Relaxed point defects in Sr6ScAlB6O18 (R-3)

Each is one defect in a periodic cell, named by the atoms that it adds and removes. Nearby atoms may have rearranged, and its site needn't be the most stable one. Unless it was free, the lattice is the bulk crystal's, which may come from another functional.

B in place of one O atom (Al4B25O71Sc4Sr24, charge +5), loosely relaxed in r2SCAN:
128
Lattice="-6.0199 -10.4267 0 6.0199 -10.4267 0 0 -6.9512 12.0021" pbc="T T T"
Sr -2.813 -13.052 0.13
Sr 0.614 -16.891 0.296
Sr 2.253 -11.869 0.264
O -0.305 -12.395 0.391
O -1.161 -15.042 0.45
O 1.567 -14.404 0.494
B 0.403 -8.856 0.9
B -1.939 -6.339 0.879
B 1.437 -5.578 0.876
O -2.49 -10.828 1.348
O 1.415 -9.685 1.323
O -3.137 -6.857 1.307
O 1.607 -4.276 1.283
O -4.881 -11.449 1.39
O 4.404 -10.292 1.399
Al 0.002 -13.905 1.483
B -0.957 -19.422 1.674
O -1.586 -18.295 1.726
O -1.153 -5.559 1.741
O -0.617 -8.484 1.77
O 1.648 -6.633 1.76
O 0.415 -19.626 1.879
O 4.294 -12.641 1.999
B -3.596 -11.003 1.952
B 4.666 -11.426 2.215
B 0.706 -20.93 2.489
O 0.343 -15.476 2.52
O -1.542 -13.448 2.484
O 1.166 -12.799 2.514
Sr -2.379 -15.89 2.762
Sr 2.879 -14.892 2.804
Sr -0.494 -10.82 2.798
Sc -0.046 -6.881 3.036
O -4.065 -10.567 3.21
O -0.423 -21.426 3.27
Sr 2.76 -9.255 3.338
Sr 0.581 -3.209 3.27
Sr -3.555 -8.123 3.36
B -1.9 -13.286 3.807
B 1.442 -12.562 3.846
B 0.385 -15.8 3.861
O -3.136 -13.704 4.239
O 1.388 -16.605 4.337
O 1.683 -11.282 4.284
O 0.958 -8.19 4.384
O -1.656 -7.13 4.381
O 0.577 -5.339 4.355
O -2.933 -17.548 4.731
O -0.673 -15.434 4.69
O 1.618 -13.646 4.703
O -1.062 -12.574 4.67
O -1.716 -9.511 4.74
O 4.572 -14.537 4.75
Al -0.123 -20.967 5.076
B -1.46 -8.248 5.21
B 1.85 -7.491 5.213
B -0.473 -4.965 5.208
O -1.745 -20.512 5.449
O 0.962 -19.646 5.39
O 0.461 -22.53 5.495
Sr -2.957 -11.518 5.829
Sr -0.609 -17.565 5.901
Sr 3.413 -12.563 5.941
Sc -0.044 -13.884 6.007
Sr 3.074 -16.306 6.316
Sr -3.671 -15.32 6.278
Sr 0.502 -9.996 6.318
O -1.179 -8.031 6.538
O 1.532 -7.337 6.534
O -0.42 -5.349 6.529
B -2.038 -20.287 6.838
B 1.392 -19.449 6.755
B 0.474 -22.882 6.873
O 1.614 -18.196 7.195
O 1.006 -15.22 7.305
O -1.694 -14.133 7.306
O -4.539 -13.209 7.341
O 0.595 -12.324 7.301
O 2.814 -10.319 7.315
O 1.609 -20.57 7.524
Al -0.02 -6.92 7.528
O -0.601 -22.464 7.628
O -1.119 -19.584 7.58
O -1.726 -16.487 7.764
O 3.068 -14.089 7.788
O -1.439 -11.128 7.753
B -1.493 -15.203 8.176
B 1.831 -14.524 8.185
B -0.435 -11.961 8.172
O 0.384 -8.518 8.522
O 4.47 -16.916 8.591
O -4.871 -16.233 8.558
Sr 3.569 -19.396 8.726
Sr -3.088 -18.406 8.726
Sr -0.581 -24.752 8.768
Sc -0.001 -20.874 8.969
Sr 0.552 -16.943 9.282
Sr -2.932 -12.866 9.299
Sr 2.327 -11.919 9.288
O -1.199 -14.964 9.502
O 1.477 -14.388 9.509
O -0.364 -12.332 9.502
B -4.526 -15.963 9.846
B 0.453 -8.988 9.79
B 4.079 -16.796 9.893
O -1.642 -21.227 10.231
O 0.638 -19.295 10.196
O 1.084 -22.136 10.278
O 2.877 -17.229 10.347
O 1.45 -9.755 10.288
O -4.356 -14.724 10.359
Al -0.027 -13.893 10.519
O -1.413 -18.152 10.625
O -1.628 -23.574 10.739
O 3.115 -20.933 10.739
O -4.281 -17.078 10.706
O -0.606 -8.629 10.687
O 4.953 -16.122 10.801
B -1.423 -22.283 11.121
B -0.403 -18.955 11.072
B 1.909 -21.426 11.154
O 1.166 -12.804 11.55
O 0.325 -15.456 11.567
O -1.554 -13.408 11.561
Sc 0.084 -7.079 11.638
Sr -2.226 -15.912 11.652
Sr 2.809 -14.889 11.673
Sr -0.609 -10.953 11.667

B in place of one O atom (Al4B25O71Sc4Sr24, charge -1), loosely relaxed in r2SCAN:
128
Lattice="-6.0199 -10.4267 0 6.0199 -10.4267 0 0 -6.9512 12.0021" pbc="T T T"
Sc -0.062 -20.72 0.041
Sr 0.554 -16.873 0.222
Sr 2.309 -11.854 0.3
Sr -3.019 -12.843 0.378
O -1.212 -14.98 0.476
O 1.479 -14.342 0.465
O -0.44 -12.341 0.478
B 0.383 -8.891 0.871
B -1.897 -6.321 0.853
B 1.46 -5.643 0.877
O 4.212 -10.579 1.19
O 0.573 -19.046 1.253
O 1.365 -9.722 1.317
O -3.131 -6.739 1.269
O 1.729 -4.393 1.343
Al -0.048 -13.892 1.506
O -2.931 -10.615 1.62
O 4.094 -12.985 1.66
B -5.477 -11.709 1.742
O -0.673 -8.539 1.717
O 1.633 -6.74 1.722
O -1.059 -5.636 1.735
O -1.528 -18.064 1.78
B 4.831 -11.775 1.759
B -0.445 -18.813 2.16
B -4.123 -10.989 2.247
O 0.354 -15.464 2.522
O 1.082 -12.792 2.543
O -1.573 -13.465 2.562
Sr 2.925 -14.883 2.71
Sr -0.64 -10.864 2.736
Sr -2.382 -15.947 2.769
Sc -0.013 -6.998 3.015
O 5.444 -11.545 3.12
Sr 3.109 -9.432 3.208
Sr -3.65 -8.324 3.196
Sr 0.666 -3.228 3.433
O -0.319 -19.244 3.472
O -4.192 -10.698 3.638
B 1.45 -12.554 3.849
B 0.448 -15.832 3.852
B -1.893 -13.348 3.9
O 1.466 -16.635 4.286
O 1.726 -11.287 4.279
O 1.109 -8.29 4.287
O -1.681 -7.256 4.32
O -3.068 -13.859 4.376
O 0.584 -5.492 4.362
Al 0.156 -20.831 4.456
O -0.582 -15.486 4.725
O 4.578 -14.664 4.731
O 1.665 -13.634 4.711
O -1.067 -12.599 4.736
O -1.577 -9.614 4.738
O -2.889 -17.514 4.756
B -1.449 -8.331 5.175
B 1.911 -7.559 5.159
B -0.459 -5.079 5.187
O -1.503 -20.518 5.423
O 0.422 -22.423 5.508
O 1.155 -19.685 5.58
Sr -0.56 -17.79 5.745
Sr 3.651 -12.507 5.771
Sr -3.051 -11.436 5.784
Sc 0 -13.909 6.018
Sr 0.584 -10.02 6.24
Sr 3.073 -16.373 6.28
Sr -3.652 -15.398 6.318
O -1.177 -8.077 6.506
O 1.53 -7.432 6.485
O -0.405 -5.409 6.521
B 0.467 -22.802 6.839
B -1.884 -20.327 6.752
B 1.45 -19.466 6.903
O 2.927 -10.364 7.202
O 1.076 -15.207 7.311
O -1.666 -14.187 7.308
O -4.551 -13.19 7.289
O 0.592 -12.313 7.297
O 1.643 -18.188 7.353
Al -0.009 -6.973 7.524
O -1.084 -19.575 7.613
O -0.583 -22.449 7.686
O 1.67 -20.553 7.747
O 3.108 -14.017 7.736
O -1.447 -11.136 7.739
O -1.667 -16.541 7.751
B -1.461 -15.255 8.178
B 1.897 -14.485 8.174
B -0.438 -11.952 8.167
O 4.46 -16.952 8.525
O -4.86 -16.279 8.526
O 0.406 -8.527 8.525
Sr -0.577 -24.744 8.754
Sr 3.659 -19.395 8.8
Sr -3.071 -18.456 8.757
Sc -0.023 -20.852 8.99
Sr 0.555 -16.944 9.301
Sr -2.921 -12.838 9.284
Sr 2.323 -11.866 9.29
O -1.174 -14.993 9.5
O 1.531 -14.349 9.497
O -0.362 -12.33 9.49
B 4.075 -16.757 9.839
B -4.565 -16.02 9.853
B 0.431 -8.857 9.872
O 1.068 -22.137 10.269
O -1.704 -21.103 10.278
O 0.534 -19.275 10.289
O 2.867 -17.233 10.278
O -4.363 -14.727 10.267
O 1.438 -9.668 10.342
Al -0.009 -13.878 10.532
O -1.707 -23.454 10.716
O 3.103 -20.966 10.741
O -1.485 -18.072 10.715
O -4.365 -17.083 10.721
O 4.869 -15.962 10.652
O -0.622 -8.469 10.675
B 1.881 -21.411 11.149
B -1.509 -22.173 11.151
B -0.503 -18.915 11.153
O 0.347 -15.452 11.549
O -1.539 -13.426 11.534
O 1.155 -12.792 11.549
Sr -2.406 -15.918 11.755
Sr 2.91 -14.965 11.782
Sr -0.548 -10.682 11.895

B in place of one O atom (Al4B25O71Sc4Sr24, charge -3), loosely relaxed in r2SCAN:
128
Lattice="-6.0199 -10.4267 0 6.0199 -10.4267 0 0 -6.9512 12.0021" pbc="T T T"
Sc 0.015 -20.85 0.086
Sr 0.559 -16.91 0.243
Sr -3.06 -12.805 0.346
Sr 2.464 -11.881 0.351
O -1.154 -15.005 0.488
O 1.517 -14.332 0.491
O -0.419 -12.339 0.511
B 0.421 -8.917 0.849
B -1.9 -6.348 0.828
B 1.492 -5.679 0.835
O 0.609 -19.078 1.294
O 4.311 -10.595 1.257
O 1.405 -9.753 1.288
O -3.129 -6.767 1.264
O 1.819 -4.45 1.295
B -5.311 -11.933 1.397
Al -0.026 -13.894 1.514
O -1.495 -18.048 1.745
O -0.627 -8.563 1.701
O 1.641 -6.782 1.683
O -1.054 -5.662 1.694
O 4.188 -13.011 1.767
O -2.925 -10.568 1.769
B 4.995 -11.768 1.998
B -0.441 -18.828 2.154
B -4.198 -11.091 2.208
O 0.386 -15.463 2.533
O -1.55 -13.486 2.573
O 1.1 -12.788 2.558
Sr -2.388 -15.94 2.735
Sr 2.963 -14.881 2.699
Sr -0.637 -10.867 2.724
Sc -0.001 -6.983 2.972
Sr 3.157 -9.527 3.205
Sr -3.685 -8.435 3.2
O -0.354 -19.221 3.486
Sr -5.41 -13.44 3.455
O 4.896 -11.468 3.5
O -4.394 -10.803 3.624
B 0.46 -15.843 3.856
B -1.9 -13.342 3.896
B 1.438 -12.546 3.869
O 1.456 -16.666 4.299
O 1.648 -11.271 4.315
O 1.121 -8.277 4.263
O -1.686 -7.267 4.26
O 0.566 -5.426 4.285
O -3.087 -13.827 4.369
Al 0.023 -20.831 4.478
O -2.896 -17.454 4.729
O -0.574 -15.479 4.722
O 4.537 -14.66 4.723
O 1.674 -13.623 4.725
O -1.082 -12.591 4.74
O -1.623 -9.617 4.729
B -1.466 -8.323 5.133
B 1.919 -7.536 5.125
B -0.462 -5.044 5.137
O -1.54 -20.348 5.545
O 0.37 -22.384 5.603
O 1.136 -19.695 5.58
Sr -0.579 -17.797 5.733
Sr 3.695 -12.413 5.685
Sr -3.104 -11.431 5.756
Sc 0.004 -13.898 6.009
Sr 3.074 -16.351 6.242
Sr -3.672 -15.367 6.289
Sr 0.578 -9.993 6.256
O 1.532 -7.404 6.449
O -1.184 -8.051 6.456
O -0.382 -5.393 6.47
B 0.447 -22.773 6.918
B -1.911 -20.249 6.869
B 1.435 -19.465 6.899
O 1.641 -18.185 7.34
O 1.076 -15.212 7.288
O -1.669 -14.19 7.298
O -4.56 -13.168 7.334
O 0.583 -12.298 7.279
O 2.904 -10.317 7.288
Al -0.012 -6.95 7.486
O -1.099 -19.533 7.747
O -1.684 -16.544 7.721
O 3.107 -14.013 7.705
O -1.462 -11.136 7.732
O -0.596 -22.431 7.774
O 1.649 -20.547 7.753
B 1.905 -14.492 8.149
B -1.465 -15.265 8.16
B -0.451 -11.959 8.153
O 4.448 -16.94 8.471
O -4.873 -16.238 8.487
O 0.395 -8.501 8.452
Sr -0.6 -24.744 8.749
Sr 3.645 -19.39 8.783
Sr -3.108 -18.42 8.797
Sc -0.022 -20.835 9.05
Sr 0.569 -16.96 9.311
Sr -2.913 -12.834 9.306
Sr 2.334 -11.876 9.286
O -1.161 -15.025 9.48
O 1.542 -14.372 9.474
O -0.379 -12.373 9.46
B 4.101 -16.754 9.806
B -4.561 -15.99 9.819
B 0.401 -8.888 9.791
O -4.382 -14.696 10.244
O 1.42 -9.713 10.204
O 1.082 -22.132 10.304
O -1.698 -21.114 10.308
O 0.568 -19.268 10.332
O 2.898 -17.249 10.259
Al -0.009 -13.9 10.518
O -4.31 -17.055 10.649
O 4.894 -15.954 10.59
O -0.668 -8.512 10.567
O -1.714 -23.464 10.737
O -1.446 -18.057 10.746
O 3.118 -20.959 10.751
B -1.498 -22.185 11.176
B 1.904 -21.405 11.173
B -0.467 -18.902 11.196
O 0.377 -15.477 11.526
O -1.551 -13.498 11.514
O 1.151 -12.821 11.515
Sr -2.432 -15.951 11.814
Sr 2.961 -15.024 11.783
Sr -0.433 -10.584 11.969

B in place of one O atom (Al4B25O71Sc4Sr24, charge +2, atomic moments summing to 0.6 μB), loosely relaxed in r2SCAN:
128
Lattice="-6.0199 -10.4267 0 6.0199 -10.4267 0 0 -6.9512 12.0021" pbc="T T T"
Sr -2.885 -12.959 0.245
Sr 2.324 -11.91 0.243
Sr 0.573 -17.007 0.289
O -1.159 -15.016 0.47
O 1.546 -14.367 0.47
O -0.35 -12.347 0.471
B 0.469 -8.921 0.859
B -1.896 -6.349 0.866
B 1.459 -5.63 0.861
O 0.697 -19.456 1.111
O -4.86 -11.827 1.208
O 1.503 -9.724 1.284
O -3.107 -6.823 1.294
O 1.66 -4.342 1.287
Al 0.008 -13.915 1.497
O 4.307 -12.881 1.632
O 4.831 -10.52 1.56
O -0.568 -8.58 1.726
O 1.647 -6.695 1.731
O -1.084 -5.61 1.73
O -1.615 -17.962 1.808
B -4.242 -10.933 2.022
O -2.971 -10.548 1.994
B -0.114 -19.986 2.159
B 4.639 -11.75 2.272
O 0.383 -15.452 2.518
O -1.534 -13.436 2.515
O 1.174 -12.79 2.519
B -0.764 -18.46 2.663
Sr 2.911 -14.901 2.749
Sr -2.428 -15.853 2.809
Sr -0.587 -10.859 2.769
Sc -0.01 -6.968 3.009
O 0.854 -20.777 3.057
Sr 0.556 -3.201 3.224
Sr 2.929 -9.427 3.302
Sr -3.617 -8.287 3.279
O 4.777 -11.645 3.627
B 0.441 -15.829 3.845
B -1.9 -13.287 3.838
B 1.44 -12.549 3.853
O 1.488 -16.584 4.306
O -3.14 -13.697 4.262
O 1.613 -11.264 4.299
O 1.049 -8.264 4.32
O -1.653 -7.246 4.31
O 0.613 -5.39 4.304
Al -0.059 -20.997 4.693
O -2.908 -17.532 4.722
O -0.6 -15.464 4.706
O 4.596 -14.618 4.699
O 1.664 -13.621 4.71
O -1.054 -12.605 4.709
O -1.709 -9.606 4.757
B -1.465 -8.326 5.176
B 1.893 -7.537 5.168
B -0.434 -5.02 5.157
O 1.094 -19.768 5.433
O 0.539 -22.474 5.479
O -1.557 -20.339 5.455
Sr -0.559 -17.689 5.797
Sr 3.577 -12.51 5.807
Sr -2.951 -11.545 5.877
Sc 0.014 -13.915 6.011
Sr 3.102 -16.336 6.266
Sr -3.646 -15.36 6.275
Sr 0.557 -10.015 6.301
O -1.161 -8.07 6.495
O 1.546 -7.393 6.489
O -0.38 -5.39 6.482
B 0.521 -22.84 6.837
B -1.901 -20.249 6.818
B 1.435 -19.515 6.775
O 1.646 -18.237 7.195
O 2.928 -10.324 7.235
O 1.076 -15.229 7.3
O -1.661 -14.17 7.304
O -4.511 -13.21 7.314
O 0.617 -12.331 7.306
Al 0.003 -6.956 7.492
O -0.556 -22.46 7.619
O 1.663 -20.59 7.626
O -1.059 -19.56 7.671
O -1.674 -16.526 7.727
O 3.119 -14.055 7.74
O -1.413 -11.147 7.766
B -1.458 -15.247 8.167
B 1.904 -14.521 8.167
B -0.41 -11.982 8.181
O 4.479 -16.945 8.524
O -4.854 -16.246 8.498
O 0.416 -8.534 8.484
Sr -0.554 -24.747 8.749
Sr 3.628 -19.415 8.716
Sr -3.063 -18.436 8.731
Sc 0.014 -20.881 8.979
Sr 0.557 -16.979 9.248
Sr -2.904 -12.888 9.307
Sr 2.377 -11.917 9.265
O -1.166 -15.016 9.497
O 1.546 -14.4 9.495
O -0.346 -12.368 9.502
B 4.104 -16.825 9.84
B -4.502 -16.012 9.802
B 0.462 -8.969 9.782
O 1.467 -9.763 10.248
O 1.078 -22.176 10.279
O -1.642 -21.188 10.257
O 0.586 -19.29 10.269
O 2.9 -17.295 10.286
O -4.322 -14.757 10.296
Al 0.013 -13.929 10.515
O -4.256 -17.128 10.621
O -0.594 -8.618 10.638
O -1.616 -23.539 10.736
O 3.116 -20.988 10.716
O -1.46 -18.117 10.73
O 4.941 -16.13 10.719
B -1.423 -22.246 11.144
B 1.904 -21.459 11.145
B -0.442 -18.928 11.143
O 0.383 -15.499 11.536
O -1.518 -13.458 11.549
O 1.193 -12.832 11.531
Sr 2.917 -14.927 11.71
Sr -0.563 -10.879 11.709
Sr -2.34 -15.931 11.765
Sc 0.11 -7.037 11.751

B in place of one O atom (Al4B25O71Sc4Sr24, charge +4, atomic moments summing to 0.6 μB), relaxed in r2SCAN:
128
Lattice="-6.0199 -10.4267 0 6.0199 -10.4267 0 0 -6.9512 12.0021" pbc="T T T"
Sr -2.834 -12.992 0.154
Sr 2.297 -11.86 0.244
Sr 0.564 -16.924 0.292
O -0.314 -12.37 0.418
O -1.16 -15.019 0.452
O 1.563 -14.389 0.49
B 0.417 -8.861 0.874
B -1.947 -6.362 0.87
B 1.438 -5.557 0.866
O 1.438 -9.681 1.293
O -3.145 -6.891 1.291
O 1.609 -4.253 1.273
O -4.955 -11.172 1.385
O -2.541 -10.751 1.428
O 4.453 -10.364 1.4
Al 0.01 -13.901 1.487
B -0.786 -19.359 1.594
O -1.558 -18.266 1.66
O -0.599 -8.495 1.749
O 1.658 -6.61 1.748
O -1.158 -5.594 1.735
O 4.338 -12.753 1.851
B -3.672 -10.93 2.002
B 4.681 -11.529 2.149
O 0.36 -15.477 2.517
O -1.536 -13.451 2.489
O 1.184 -12.801 2.513
O 0.26 -19.57 2.566
B 0.625 -20.932 2.67
Sr -2.335 -15.926 2.741
Sr 2.893 -14.899 2.785
Sr -0.466 -10.823 2.785
Sc -0.027 -6.901 3.022
O -0.485 -21.666 3.318
O -4.099 -10.732 3.335
Sr 2.88 -9.24 3.264
Sr 0.615 -3.211 3.285
Sr -3.547 -8.178 3.368
B -1.888 -13.3 3.814
B 1.474 -12.56 3.841
B 0.412 -15.815 3.855
O 1.418 -16.619 4.324
O -3.112 -13.742 4.256
O 1.733 -11.282 4.27
O 1.011 -8.219 4.341
O 0.585 -5.354 4.337
O -1.635 -7.15 4.367
O -2.909 -17.546 4.727
O -0.641 -15.452 4.691
O 4.583 -14.542 4.734
O 1.635 -13.643 4.703
O -1.054 -12.579 4.674
O -1.697 -9.532 4.709
Al -0.127 -20.985 5.059
B -1.435 -8.272 5.184
B 1.876 -7.518 5.19
B -0.466 -4.979 5.186
O 0.98 -19.692 5.443
O 0.464 -22.534 5.539
O -1.728 -20.489 5.468
Sr -2.969 -11.517 5.812
Sr -0.596 -17.601 5.877
Sr 3.439 -12.558 5.939
Sc -0.034 -13.891 6.001
Sr 3.079 -16.316 6.295
Sr -3.672 -15.341 6.273
Sr 0.536 -10.006 6.292
O -1.143 -8.075 6.509
O 1.54 -7.372 6.512
O -0.414 -5.365 6.503
B 1.397 -19.472 6.795
B 0.48 -22.877 6.908
B -2.027 -20.277 6.855
O 1.616 -18.209 7.212
O 1.017 -15.223 7.3
O -1.69 -14.141 7.294
O 0.603 -12.329 7.301
O 2.826 -10.321 7.326
O -4.541 -13.223 7.364
Al -0.021 -6.937 7.505
O 1.623 -20.579 7.584
O -1.122 -19.568 7.607
O -0.596 -22.455 7.663
O -1.434 -11.135 7.728
O -1.72 -16.494 7.753
O 3.073 -14.085 7.775
B -1.492 -15.208 8.167
B 1.836 -14.516 8.178
B -0.433 -11.962 8.163
O 4.41 -16.957 8.484
O -4.882 -16.237 8.53
O 0.373 -8.504 8.543
Sr 3.601 -19.415 8.719
Sr -3.104 -18.402 8.745
Sr -0.593 -24.747 8.755
Sc -0.007 -20.862 8.988
Sr 0.534 -16.943 9.274
Sr -2.937 -12.856 9.295
Sr 2.317 -11.9 9.306
O -1.202 -14.963 9.492
O 1.478 -14.369 9.498
O -0.373 -12.323 9.496
B 4.012 -16.781 9.777
B -4.539 -15.955 9.822
B 0.429 -8.939 9.836
O 0.619 -19.283 10.221
O 1.06 -22.139 10.288
O -1.661 -21.174 10.251
O 2.839 -17.254 10.271
O -4.376 -14.701 10.311
O 1.432 -9.72 10.318
Al -0.028 -13.884 10.514
O 4.856 -16.034 10.619
O -1.652 -23.525 10.718
O 3.102 -20.952 10.719
O -1.431 -18.138 10.655
O -4.316 -17.045 10.699
O -0.636 -8.589 10.709
B -1.438 -22.245 11.123
B -0.415 -18.937 11.097
B 1.897 -21.432 11.152
O 0.329 -15.452 11.545
O -1.563 -13.413 11.549
O 1.152 -12.785 11.545
Sr -2.25 -15.912 11.644
Sc -0.034 -6.908 11.628
Sr 2.839 -14.884 11.669
Sr -0.627 -10.913 11.688

B in place of one O atom (Al4B25O71Sc4Sr24, charge -2, atomic moments summing to 0.6 μB), relaxed in r2SCAN:
128
Lattice="-6.0199 -10.4267 0 6.0199 -10.4267 0 0 -6.9512 12.0021" pbc="T T T"
Sc -0.039 -20.781 0.065
Sr 0.564 -16.898 0.244
Sr -3.002 -12.851 0.344
Sr 2.422 -11.874 0.331
O -1.173 -14.994 0.483
O 1.513 -14.339 0.485
O -0.417 -12.341 0.5
B -1.898 -6.341 0.843
B 0.412 -8.905 0.856
B 1.483 -5.666 0.856
O 4.287 -10.582 1.229
O 0.588 -19.082 1.279
O 1.393 -9.743 1.296
O -3.124 -6.77 1.273
O 1.788 -4.43 1.324
B -5.328 -11.894 1.432
Al -0.025 -13.896 1.515
O 4.178 -13.001 1.714
O -2.924 -10.559 1.706
O -0.637 -8.551 1.708
O 1.638 -6.768 1.699
O -1.058 -5.65 1.714
O -1.507 -18.05 1.757
B 4.931 -11.757 1.951
B -0.45 -18.824 2.158
B -4.165 -11.039 2.17
O 0.377 -15.462 2.53
O -1.558 -13.472 2.561
O 1.101 -12.789 2.552
Sr 2.951 -14.876 2.706
Sr -0.623 -10.858 2.732
Sr -2.389 -15.946 2.754
Sc -0.003 -6.985 2.993
Sr 3.145 -9.504 3.214
Sr -3.678 -8.406 3.209
O 4.934 -11.483 3.438
Sr 0.608 -3.076 3.42
O -0.345 -19.232 3.481
O -4.38 -10.824 3.574
B 0.456 -15.841 3.855
B -1.902 -13.34 3.89
B 1.438 -12.548 3.865
O 1.458 -16.661 4.291
O 1.653 -11.273 4.307
O 1.113 -8.279 4.277
O -1.683 -7.259 4.285
O 0.579 -5.428 4.307
O -3.092 -13.826 4.357
Al 0.033 -20.847 4.462
O -2.895 -17.474 4.744
O -0.577 -15.483 4.724
O 4.558 -14.653 4.726
O 1.674 -13.625 4.721
O -1.079 -12.597 4.735
O -1.63 -9.613 4.727
B -1.466 -8.325 5.149
B 1.917 -7.546 5.143
B -0.456 -5.05 5.155
O -1.532 -20.386 5.525
O 0.379 -22.406 5.564
O 1.155 -19.72 5.558
Sr -0.57 -17.803 5.732
Sr 3.69 -12.431 5.694
Sr -3.093 -11.44 5.755
Sc 0.005 -13.901 6.013
Sr 3.074 -16.351 6.251
Sr -3.662 -15.377 6.296
Sr 0.575 -10.002 6.259
O -1.179 -8.065 6.475
O 1.532 -7.417 6.469
O -0.387 -5.402 6.486
B -1.905 -20.264 6.849
B 0.451 -22.786 6.887
B 1.447 -19.478 6.88
O 1.643 -18.195 7.318
O 1.079 -15.209 7.299
O -1.667 -14.188 7.302
O -4.56 -13.179 7.314
O 0.585 -12.304 7.288
O 2.907 -10.32 7.277
Al -0.009 -6.961 7.501
O -0.59 -22.434 7.742
O 1.66 -20.554 7.741
O -1.093 -19.54 7.721
O -1.674 -16.541 7.735
O 3.11 -14.009 7.715
O -1.463 -11.141 7.734
B -1.461 -15.259 8.167
B 1.906 -14.485 8.158
B -0.448 -11.956 8.159
O 4.455 -16.941 8.494
O -4.868 -16.256 8.508
O 0.393 -8.514 8.493
Sr -0.592 -24.742 8.752
Sr 3.654 -19.396 8.786
Sr -3.1 -18.426 8.79
Sc -0.015 -20.84 9.027
Sr 0.569 -16.956 9.298
Sr -2.915 -12.835 9.295
Sr 2.334 -11.868 9.283
O -1.163 -15.009 9.49
O 1.542 -14.358 9.483
O -0.371 -12.349 9.476
B 4.095 -16.761 9.821
B -4.564 -16.002 9.838
B 0.416 -8.871 9.836
O 1.082 -22.133 10.294
O -1.694 -21.115 10.298
O 0.569 -19.269 10.318
O 2.889 -17.243 10.267
O -4.373 -14.708 10.256
O 1.432 -9.684 10.279
Al -0.004 -13.887 10.522
O 4.895 -15.972 10.626
O -0.645 -8.491 10.628
O -1.699 -23.467 10.731
O 3.12 -20.962 10.748
O -1.452 -18.066 10.737
O -4.336 -17.065 10.688
B -1.492 -22.187 11.165
B 1.902 -21.408 11.167
B -0.466 -18.905 11.181
O 0.369 -15.464 11.533
O -1.543 -13.463 11.525
O 1.159 -12.807 11.531
Sr -2.411 -15.927 11.778
Sr 2.943 -14.997 11.782
Sr -0.484 -10.648 11.93
